Relaxed structures from a DFT study of a Si dangling bond (backed by three Si) near the interface of Al2O3 on Si(001)

They can include metastable forms and reference structures, such as a clean host or a free molecule. Learned potentials proposed many of the starting structures, and made any amorphous part.

A periodic cell (Al54H3O93Si104, charge +1), relaxed in HSE06:
254
Lattice="10.8885 0 0 0 10.8885 0 0.0498 0.3116 31.9149" pbc="T T T"
O 1.441 4.224 0.083
O 4.023 7.081 0.134
Si 0.232 5.281 0.543
Si 5.102 5.914 0.537
Si 6.004 10.416 0.502
Si 8.374 2.574 0.552
Si 10.698 0.446 0.682
Si 2.555 3.173 0.726
Si 3.029 8.239 0.732
Si 7.735 8.755 0.664
Si 6.872 1.325 1.844
Si 1.38 6.944 1.828
Si 9.561 4.154 1.892
Si 6.799 6.965 1.854
Si 9.498 9.695 1.891
Si 1.425 1.54 1.986
Si 4.112 4.329 1.99
Si 4.309 9.666 2.006
Si 2.844 0.143 3.245
Si 5.522 2.826 3.156
Si 8.202 5.581 3.173
Si 0.035 8.307 3.182
Si 0.004 2.847 3.341
Si 2.715 5.646 3.322
Si 8.211 0.129 3.354
Si 5.541 8.26 3.383
Si 4.164 1.526 4.604
Si 6.861 4.201 4.553
Si 9.562 6.946 4.568
Si 1.424 9.659 4.56
Si 9.569 1.485 4.698
Si 1.391 4.234 4.654
Si 4.111 6.945 4.684
Si 6.888 9.631 4.711
Si 0.08 0.107 5.974
Si 5.499 0.147 5.993
Si 2.782 2.861 5.973
Si 8.2 2.878 5.989
Si 5.5 5.545 5.955
Si 0.03 5.603 5.977
Si 2.754 8.324 5.989
Si 8.253 8.27 6.018
Si 1.427 1.482 7.334
Si 4.148 4.208 7.333
Si 9.572 4.231 7.343
Si 1.411 6.95 7.347
Si 6.859 6.904 7.339
Si 4.125 9.67 7.345
Si 6.863 1.502 7.36
Si 9.622 9.64 7.352
Si 2.77 0.127 8.711
Si 8.253 0.125 8.689
Si 0.049 2.845 8.683
Si 5.497 2.865 8.706
Si 2.794 5.576 8.681
Si 8.223 5.572 8.716
Si 0.07 8.296 8.728
Si 5.496 8.29 8.682
Si 4.139 1.492 10.04
Si 1.421 4.211 10.024
Si 6.884 9.645 10.032
Si 9.592 1.486 10.082
Si 6.87 4.213 10.074
Si 4.154 6.923 10.065
Si 9.582 6.944 10.072
Si 1.414 9.66 10.094
Si 5.544 0.154 11.359
Si 2.771 2.845 11.381
Si 8.197 2.824 11.439
Si 0.064 5.561 11.391
Si 5.558 5.599 11.44
Si 2.777 8.273 11.415
Si 8.224 8.299 11.437
Si 0.046 0.122 11.474
Si 4.187 4.168 12.694
Si 9.569 4.213 12.739
Si 4.226 9.641 12.661
Si 1.46 1.481 12.795
Si 6.85 1.459 12.831
Si 1.4 6.909 12.773
Si 9.534 9.665 12.842
Si 6.937 6.931 12.858
Si 2.852 5.521 14.004
Si 2.92 10.982 14.037
Si 0.03 2.868 14.123
Si 10.875 8.242 14.141
Si 5.564 8.395 14.106
Si 5.478 2.849 14.154
Si 8.311 5.539 14.233
Si 8.155 11 14.275
Si 4.164 6.974 15.268
Si 1.462 9.643 15.301
Si 1.471 4.226 15.377
Si 4.135 1.468 15.549
Si 6.833 4.197 15.526
Si 9.428 1.631 15.585
Si 9.598 6.945 15.683
Si 6.767 9.678 15.727
Si 0.569 0.726 16.042
Si 2.236 2.35 16.565
Si 5.699 5.902 16.648
Si 2.69 8.146 16.623
Si 0.514 5.833 16.755
Si 7.976 8.103 17.029
Si 5.596 0.433 17.106
Si 7.906 2.759 17.081
O 1.565 7.051 17.127
O 6.867 6.899 17.268
O 6.955 1.397 17.515
H 4.931 5.333 17.771
O 3.576 8.757 17.804
O 2.177 2.325 18.213
O 0.428 5.072 18.198
O 8.517 8.759 18.389
O 8.274 3.375 18.489
O 5.184 0.387 18.731
O 1.304 10.118 19.139
Al 1.606 0.894 19.32
Al 1.019 3.664 19.256
Al 7.011 0.893 19.431
Al 3.757 8.25 19.447
O 8.765 0.615 19.599
O 0.305 2.074 19.622
O 2.475 4.676 19.599
O 5.442 7.613 19.583
O 5.383 4.715 19.824
Al 1.143 6.078 19.762
O 7.907 5.619 19.872
O 2.221 7.525 19.947
Al 8.625 9.639 19.93
Al 6.246 6.151 20.052
O 10.673 7.229 20.08
Al 7.632 3.786 20.176
O 6.572 2.311 20.315
Al 0.815 8.831 20.3
O 6.889 10.161 20.303
Al 4.447 0.199 20.427
O 2.883 1.018 20.523
Al 9.822 1.603 20.619
Al 3.883 4.431 20.586
O 0.243 4.705 20.565
Al 9.114 6.638 20.711
O 4.281 9.391 20.686
O 10.139 9.636 20.808
Al 6.033 8.695 20.984
O 8.065 8.112 21.086
O 9.068 3.131 21.161
O 4.127 3.027 21.618
O 6.09 6.644 21.783
O 5.232 0.734 21.919
O 10.646 0.937 22.006
O 6.929 4.068 22.049
O 3.4 5.505 22.003
Al 2.808 1.912 22.067
Al 5.847 2.505 22.071
O 1.378 9.237 22.065
Al 10.44 4.441 22.153
O 9.084 5.694 22.233
O 1.527 3.131 22.35
Al 10.636 10.043 22.507
O 6.215 9.148 22.739
Al 4.645 6.475 22.76
O 7.364 1.677 22.901
Al 8.208 8.453 22.895
Al 6.666 10.937 22.916
Al 8.327 3.124 22.974
Al 2.171 4.648 22.981
O 0.72 5.611 23.048
Al 7.225 5.581 23.109
O 3.974 7.977 23.249
O 9.999 8.31 23.171
O 8.352 10.227 23.239
O 2.171 0.899 23.331
O 10.074 3.16 23.434
Al 2.42 8.794 23.382
Al 0.423 1.791 23.514
Al 10.905 6.998 23.946
O 5.294 2.736 23.961
O 5.488 5.566 23.975
O 7.653 7.155 23.956
O 10.73 10.849 24.219
O 7.964 4.354 24.303
Al 4.976 9.185 24.277
O 2.994 4.134 24.425
O 5.733 10.835 24.497
O 1.463 7.864 24.55
Al 4.754 4.206 24.708
O 3.203 9.772 24.7
Al 9.126 10.496 24.831
Al 2.165 0.456 25.091
Al 5.092 1.433 25.094
O 1.057 2.059 25.289
O 10.267 6.15 25.35
Al 8.88 5.065 25.594
O 5.707 8.294 25.64
O 3.462 1.583 25.69
Al 7.399 7.688 25.653
O 8.553 9.055 25.679
Al 2.333 3.16 25.854
O 8.545 0.606 26.183
Al 2.003 8.442 26.184
O 7.731 6.101 26.436
O 1.447 10.229 26.428
O 4.5 4.348 26.479
O 5.888 2.026 26.566
O 1.859 4.903 26.565
O 3.472 7.44 26.748
O 9.877 4.224 26.81
Al 0.287 5.743 26.915
Al 3.402 5.708 27.062
Al 7.362 1.375 27.192
O 0.804 7.521 27.164
Al 8.235 9.763 27.346
Al 5.192 8.115 27.415
O 2.76 2.89 27.727
Al 4.742 2.872 27.685
O 7.265 8.288 27.651
Al 0.425 10.862 27.749
O 9.945 9.729 27.929
Al 9.684 2.985 28.002
O 7.975 2.651 28.185
Al 7.63 6.59 28.163
O 7.063 10.887 28.22
O 10.631 1.524 28.334
O 5.669 6.551 28.26
O 4.702 9.428 28.38
O 9.449 6.89 28.527
Al 10.647 8.14 28.462
O 0.525 5.23 28.677
O 4.448 1.359 28.783
Al 1.92 4.199 28.84
O 3.333 5.281 28.836
Al 2.72 1.55 28.95
O 1.813 10.952 28.936
O 5.62 3.787 28.956
Al 5.467 10.752 29.129
O 7.977 5.23 29.29
Al 5.016 5.408 29.414
Al 7.302 3.645 29.538
Al 9.829 5.415 29.621
O 9.919 3.517 29.686
O 1.663 2.709 29.878
O 0.567 8.613 29.854
Al 10.874 2.083 30.175
Al 1.413 9.951 30.377
O 5.714 10.903 30.85
O 0.415 0.447 31.039
O 5.523 5.566 31.035
O 7.548 3.172 31.163
O 10.309 6.003 31.177
H 8.211 8.683 31.201
O 2.601 9.596 31.524
H 3.4 2.846 31.559
O 9.794 1.989 31.891

A periodic cell (Al54H3O93Si104, net moment 1 μB), relaxed in HSE06:
254
Lattice="10.8885 0 0 0 10.8885 0 0.0498 0.3116 31.9149" pbc="T T T"
O 1.426 4.227 0.092
O 4.018 7.091 0.135
Si 0.222 5.289 0.549
Si 5.096 5.924 0.539
Si 5.999 10.424 0.509
Si 8.369 2.583 0.555
Si 10.694 0.459 0.684
Si 2.545 3.181 0.732
Si 3.023 8.248 0.736
Si 7.73 8.765 0.672
Si 6.866 1.336 1.848
Si 1.372 6.954 1.831
Si 9.55 4.166 1.897
Si 6.791 6.975 1.86
Si 9.494 9.708 1.896
Si 1.418 1.55 1.994
Si 4.105 4.339 1.992
Si 4.301 9.677 2.011
Si 5.516 2.838 3.163
Si 8.194 5.593 3.182
Si 0.03 8.319 3.188
Si 2.838 0.154 3.253
Si 10.885 2.861 3.347
Si 2.709 5.657 3.326
Si 8.206 0.142 3.36
Si 5.534 8.272 3.388
Si 4.157 1.539 4.612
Si 6.853 4.215 4.561
Si 9.555 6.961 4.575
Si 1.417 9.672 4.569
Si 9.561 1.501 4.705
Si 1.383 4.248 4.66
Si 4.104 6.958 4.691
Si 6.881 9.645 4.717
Si 0.074 0.126 5.981
Si 5.493 0.161 6.001
Si 2.774 2.876 5.981
Si 8.192 2.893 5.998
Si 0.022 5.617 5.985
Si 5.493 5.561 5.965
Si 2.749 8.337 5.998
Si 8.246 8.286 6.026
Si 1.42 1.499 7.346
Si 4.138 4.225 7.341
Si 6.852 6.921 7.349
Si 6.853 1.519 7.369
Si 9.565 4.247 7.353
Si 1.401 6.965 7.356
Si 4.118 9.685 7.355
Si 9.612 9.665 7.357
Si 2.765 0.141 8.724
Si 8.243 0.146 8.701
Si 0.042 2.863 8.696
Si 5.485 2.882 8.714
Si 2.784 5.593 8.693
Si 8.216 5.59 8.727
Si 0.062 8.321 8.729
Si 5.491 8.307 8.695
Si 1.414 4.228 10.041
Si 6.877 9.664 10.047
Si 4.134 1.507 10.055
Si 9.583 1.505 10.096
Si 6.86 4.225 10.081
Si 4.145 6.941 10.076
Si 9.578 6.972 10.071
Si 1.406 9.675 10.105
Si 5.541 0.173 11.381
Si 2.752 2.845 11.397
Si 0.058 5.6 11.389
Si 5.545 5.61 11.447
Si 2.774 8.294 11.431
Si 8.223 8.318 11.447
Si 0.042 0.141 11.484
Si 8.193 2.854 11.453
Si 4.173 4.175 12.698
Si 9.562 4.268 12.735
Si 4.198 9.683 12.686
Si 1.416 1.514 12.824
Si 1.396 6.931 12.791
Si 6.854 1.479 12.853
Si 6.917 6.959 12.858
Si 9.533 9.683 12.857
Si 2.836 5.516 14.015
Si 10.861 2.906 14.101
Si 5.542 8.412 14.107
Si 2.87 11 14.072
Si 5.466 2.862 14.168
Si 8.292 5.569 14.227
Si 10.887 8.276 14.167
Si 8.175 0.141 14.298
Si 4.174 6.956 15.27
Si 1.454 4.192 15.371
Si 1.459 9.661 15.365
Si 6.856 4.186 15.53
Si 4.117 1.48 15.563
Si 9.53 1.613 15.591
Si 9.607 6.946 15.683
Si 6.775 9.678 15.718
Si 0.548 0.603 16.418
Si 2.192 2.308 16.587
Si 5.718 5.887 16.645
Si 2.693 8.129 16.611
Si 0.527 5.814 16.752
Si 7.98 8.1 17.025
Si 5.604 0.432 17.087
Si 7.965 2.72 17.051
O 1.583 7.02 17.142
O 6.867 6.902 17.283
O 6.969 1.382 17.508
H 4.939 5.332 17.768
O 3.587 8.727 17.802
O 2.23 2.422 18.246
O 0.432 5.063 18.204
O 8.515 8.756 18.392
O 8.28 3.348 18.477
O 5.198 0.38 18.721
Al 1.607 0.887 19.237
Al 1.065 3.656 19.238
O 1.362 10.083 19.2
Al 7.02 0.894 19.406
Al 3.743 8.253 19.449
O 8.777 0.611 19.595
O 0.326 2.071 19.619
O 2.492 4.711 19.611
O 5.433 7.605 19.612
O 5.404 4.703 19.832
Al 1.15 6.07 19.752
O 7.916 5.609 19.864
Al 8.636 9.641 19.924
O 2.226 7.514 19.98
Al 7.636 3.774 20.146
Al 6.257 6.147 20.053
O 10.678 7.218 20.087
O 6.578 2.3 20.312
Al 0.828 8.812 20.321
O 6.903 10.17 20.311
Al 4.44 0.21 20.4
O 2.878 1.028 20.484
Al 9.839 1.605 20.601
Al 3.896 4.432 20.582
O 0.268 4.688 20.568
Al 9.115 6.634 20.701
O 4.284 9.404 20.678
O 10.143 9.624 20.816
Al 6.027 8.717 20.966
O 8.064 8.105 21.082
O 9.07 3.128 21.154
O 4.124 3.022 21.613
O 6.112 6.607 21.797
O 5.223 0.732 21.909
O 10.633 0.936 22.01
Al 2.804 1.892 22.036
O 3.415 5.492 22.018
Al 5.848 2.499 22.056
O 6.932 4.054 22.051
Al 10.437 4.437 22.138
O 1.374 9.223 22.087
O 9.087 5.693 22.229
O 1.532 3.112 22.367
Al 10.641 10.043 22.506
O 6.208 9.139 22.73
Al 4.659 6.467 22.761
O 7.359 1.669 22.903
Al 8.211 8.444 22.883
Al 6.661 10.93 22.898
Al 8.326 3.116 22.96
Al 2.175 4.638 22.976
O 0.722 5.599 23.05
Al 7.227 5.574 23.097
O 3.979 7.968 23.25
O 9.998 8.306 23.179
O 8.342 10.216 23.243
O 2.173 0.883 23.317
O 10.072 3.162 23.429
Al 2.423 8.774 23.387
Al 0.429 1.801 23.495
Al 10.906 6.989 23.938
O 5.29 2.736 23.96
O 5.492 5.57 23.993
O 7.658 7.151 23.953
O 10.733 10.839 24.223
O 7.966 4.35 24.3
Al 4.979 9.178 24.268
O 2.989 4.144 24.439
O 5.726 10.829 24.486
O 1.467 7.844 24.556
Al 4.754 4.205 24.705
O 3.196 9.752 24.711
Al 9.127 10.485 24.826
Al 2.154 0.445 25.073
Al 5.087 1.427 25.081
O 1.055 2.055 25.28
O 10.272 6.148 25.351
Al 8.882 5.065 25.585
Al 7.402 7.684 25.642
O 5.712 8.296 25.639
O 3.456 1.57 25.674
O 8.558 9.047 25.687
Al 2.338 3.142 25.845
O 8.541 0.596 26.183
Al 2.009 8.444 26.178
O 7.737 6.104 26.436
O 1.444 10.228 26.429
O 4.511 4.345 26.48
O 5.881 2.013 26.563
O 1.861 4.887 26.603
O 3.476 7.438 26.747
O 9.876 4.225 26.808
Al 0.285 5.749 26.915
Al 3.418 5.706 27.059
Al 7.358 1.369 27.186
O 0.808 7.524 27.166
Al 8.235 9.762 27.346
Al 5.199 8.117 27.413
O 2.774 2.876 27.713
Al 4.747 2.87 27.684
O 7.259 8.291 27.659
Al 0.424 10.865 27.745
O 9.945 9.732 27.933
Al 9.679 2.986 27.996
O 7.97 2.65 28.177
Al 7.63 6.594 28.16
O 7.063 10.887 28.224
O 10.628 1.528 28.329
O 5.667 6.547 28.256
O 4.704 9.426 28.383
O 9.445 6.899 28.532
Al 10.649 8.144 28.463
O 0.515 5.24 28.679
O 4.451 1.358 28.79
Al 1.916 4.206 28.789
O 3.337 5.277 28.831
Al 2.722 1.554 28.949
O 1.811 10.958 28.936
O 5.622 3.785 28.958
Al 5.468 10.751 29.133
O 7.975 5.233 29.286
Al 5.016 5.407 29.414
Al 7.306 3.645 29.535
Al 9.826 5.421 29.621
O 9.91 3.519 29.68
O 1.659 2.725 29.854
O 0.564 8.62 29.857
Al 10.876 2.094 30.17
Al 1.408 9.96 30.379
O 5.713 10.903 30.853
O 0.415 0.461 31.039
O 5.518 5.577 31.036
O 7.546 3.178 31.162
O 10.3 6.007 31.179
H 8.204 8.695 31.207
O 2.596 9.605 31.525
H 3.382 2.852 31.559
O 9.791 2.001 31.892

A periodic cell (Al54H3O93Si104, charge -1), relaxed in HSE06:
254
Lattice="10.8885 0 0 0 10.8885 0 0.0498 0.3116 31.9149" pbc="T T T"
O 1.425 4.234 0.094
O 4.026 7.103 0.131
Si 0.219 5.293 0.548
Si 5.101 5.932 0.534
Si 6.005 10.43 0.512
Si 8.37 2.588 0.554
Si 10.7 0.469 0.683
Si 2.548 3.19 0.726
Si 3.027 8.258 0.731
Si 7.74 8.776 0.675
Si 1.377 6.963 1.825
Si 6.873 1.344 1.851
Si 9.553 4.172 1.899
Si 6.798 6.982 1.856
Si 9.504 9.719 1.898
Si 1.425 1.559 1.991
Si 4.111 4.347 1.987
Si 4.306 9.684 2.01
Si 5.526 2.852 3.163
Si 8.203 5.605 3.183
Si 0.043 8.331 3.189
Si 2.849 0.167 3.253
Si 0.006 2.872 3.346
Si 2.718 5.669 3.321
Si 8.218 0.155 3.362
Si 5.544 8.282 3.386
Si 4.169 1.553 4.612
Si 6.864 4.228 4.564
Si 9.567 6.974 4.575
Si 1.431 9.684 4.571
Si 9.575 1.514 4.707
Si 1.395 4.262 4.658
Si 4.115 6.969 4.689
Si 6.893 9.656 4.716
Si 0.092 0.142 5.983
Si 5.508 0.176 6.001
Si 2.788 2.893 5.979
Si 8.207 2.908 6
Si 0.037 5.633 5.985
Si 5.507 5.576 5.967
Si 8.262 8.302 6.027
Si 2.765 8.352 5.999
Si 1.439 1.517 7.348
Si 4.152 4.241 7.342
Si 6.869 1.534 7.371
Si 9.582 4.263 7.355
Si 6.869 6.938 7.35
Si 1.417 6.981 7.358
Si 4.136 9.701 7.357
Si 9.63 9.681 7.357
Si 2.788 0.163 8.726
Si 8.266 0.165 8.703
Si 0.063 2.883 8.7
Si 5.501 2.899 8.715
Si 2.802 5.61 8.696
Si 8.236 5.609 8.729
Si 0.082 8.342 8.73
Si 5.513 8.327 8.699
Si 1.437 4.247 10.048
Si 4.158 1.524 10.065
Si 9.606 1.525 10.1
Si 6.879 4.243 10.078
Si 4.164 6.962 10.076
Si 9.601 6.993 10.073
Si 1.426 9.7 10.105
Si 6.904 9.684 10.051
Si 5.578 0.196 11.389
Si 2.772 2.859 11.407
Si 0.082 5.626 11.394
Si 5.567 5.629 11.445
Si 2.8 8.325 11.428
Si 0.068 0.165 11.491
Si 8.215 2.878 11.45
Si 8.251 8.342 11.452
Si 4.199 4.193 12.699
Si 9.585 4.288 12.732
Si 4.224 9.713 12.686
Si 1.436 1.536 12.845
Si 1.42 6.968 12.788
Si 6.896 1.503 12.867
Si 6.94 6.979 12.855
Si 9.561 9.706 12.867
Si 2.857 5.547 13.997
Si 10.866 2.926 14.11
Si 5.566 8.432 14.1
Si 2.897 11.017 14.082
Si 5.497 2.882 14.172
Si 8.316 5.589 14.223
Si 0.042 8.319 14.182
Si 8.234 0.179 14.324
Si 1.475 4.224 15.338
Si 4.197 6.974 15.262
Si 1.473 9.733 15.393
Si 6.896 4.197 15.535
Si 4.13 1.519 15.562
Si 9.642 1.601 15.647
Si 9.633 6.97 15.674
Si 6.804 9.701 15.704
Si 2.172 2.331 16.548
Si 5.74 5.899 16.64
Si 2.703 8.155 16.589
Si 0.595 0.573 16.659
Si 0.552 5.829 16.739
Si 8.018 2.709 17.044
Si 7.997 8.115 17.014
Si 5.624 0.454 17.065
O 1.602 7.038 17.122
O 6.876 6.927 17.282
O 6.994 1.388 17.502
H 4.966 5.342 17.764
O 3.612 8.704 17.794
O 2.213 2.545 18.191
O 0.451 5.082 18.193
O 8.529 8.76 18.388
O 8.301 3.342 18.48
O 5.216 0.381 18.702
Al 1.519 0.795 19.07
Al 1.07 3.629 19.209
O 1.495 9.966 19.32
Al 7.019 0.885 19.397
Al 3.673 8.275 19.458
O 8.776 0.602 19.601
O 0.344 2.052 19.644
O 2.461 4.703 19.668
O 5.382 7.593 19.657
O 5.382 4.694 19.84
Al 1.129 6.035 19.764
O 7.893 5.593 19.867
Al 8.643 9.629 19.924
O 2.221 7.453 20.03
Al 7.637 3.759 20.136
Al 6.234 6.14 20.07
O 10.665 7.194 20.114
Al 4.381 0.24 20.348
O 6.571 2.296 20.3
O 6.913 10.162 20.309
O 2.831 1.064 20.382
Al 0.831 8.753 20.37
O 0.21 4.662 20.542
Al 9.845 1.597 20.595
Al 3.879 4.418 20.592
Al 9.101 6.604 20.703
O 4.259 9.435 20.661
O 10.146 9.609 20.824
Al 5.979 8.756 20.935
O 8.062 8.083 21.074
O 9.057 3.109 21.166
O 4.084 2.998 21.617
O 6.121 6.553 21.822
O 5.207 0.72 21.866
O 10.589 0.922 22.034
Al 2.722 1.876 21.954
Al 5.821 2.482 22.037
O 3.416 5.467 22.048
O 6.913 4.028 22.06
Al 10.421 4.402 22.125
O 1.35 9.179 22.132
O 9.069 5.669 22.24
O 1.481 3.112 22.367
Al 10.631 10.028 22.512
O 6.18 9.122 22.709
Al 4.662 6.446 22.769
O 7.332 1.649 22.902
Al 8.191 8.422 22.863
Al 6.636 10.914 22.867
Al 8.301 3.095 22.958
Al 2.159 4.621 22.977
O 0.706 5.584 23.04
Al 7.215 5.554 23.091
O 9.975 8.292 23.193
O 2.139 0.884 23.285
O 3.973 7.943 23.257
O 8.31 10.19 23.252
O 10.043 3.151 23.447
Al 2.411 8.726 23.403
Al 0.401 1.798 23.491
Al 10.888 6.968 23.927
O 5.272 2.727 23.959
O 5.478 5.566 24.025
O 7.643 7.139 23.953
O 10.723 10.809 24.239
O 7.941 4.332 24.31
Al 4.965 9.164 24.254
O 2.961 4.133 24.455
O 5.699 10.814 24.463
O 1.457 7.8 24.574
Al 4.735 4.192 24.701
O 3.171 9.733 24.704
Al 9.108 10.455 24.822
Al 2.121 0.421 25.04
Al 5.062 1.41 25.062
O 1.029 2.033 25.28
O 10.264 6.131 25.351
Al 8.867 5.054 25.578
Al 7.387 7.672 25.63
O 5.702 8.297 25.642
O 3.429 1.539 25.651
O 8.55 9.025 25.706
Al 2.326 3.103 25.834
O 8.524 0.572 26.184
Al 1.992 8.429 26.182
O 7.734 6.103 26.44
O 1.43 10.21 26.427
O 4.507 4.331 26.483
O 5.854 1.984 26.558
O 1.85 4.861 26.643
O 9.86 4.218 26.809
O 3.464 7.428 26.752
Al 0.269 5.741 26.914
Al 3.422 5.695 27.057
Al 7.338 1.353 27.177
O 0.791 7.514 27.178
Al 5.193 8.113 27.416
Al 8.222 9.75 27.352
O 2.775 2.849 27.696
Al 4.739 2.857 27.682
O 7.235 8.288 27.679
Al 0.41 10.859 27.734
O 9.933 9.727 27.947
Al 9.66 2.975 27.989
O 7.951 2.637 28.167
O 5.651 6.532 28.25
Al 7.616 6.591 28.161
O 7.051 10.88 28.229
O 10.614 1.521 28.322
O 4.69 9.414 28.397
Al 10.637 8.139 28.475
O 9.423 6.906 28.553
Al 1.9 4.203 28.735
O 0.492 5.239 28.682
O 4.441 1.348 28.8
O 3.33 5.261 28.828
Al 2.712 1.547 28.943
O 1.797 10.953 28.931
O 5.614 3.771 28.961
Al 5.459 10.742 29.138
O 7.961 5.223 29.282
Al 5.006 5.393 29.412
Al 7.299 3.633 29.531
Al 9.81 5.415 29.622
O 9.888 3.509 29.674
O 1.646 2.73 29.83
O 0.557 8.613 29.87
Al 10.87 2.094 30.158
Al 1.401 9.959 30.376
O 5.716 10.903 30.857
O 0.414 0.467 31.037
O 5.513 5.58 31.031
O 7.542 3.177 31.162
O 10.287 5.999 31.181
H 8.214 8.711 31.209
H 3.376 2.862 31.545
O 2.598 9.613 31.518
O 9.793 2.008 31.891
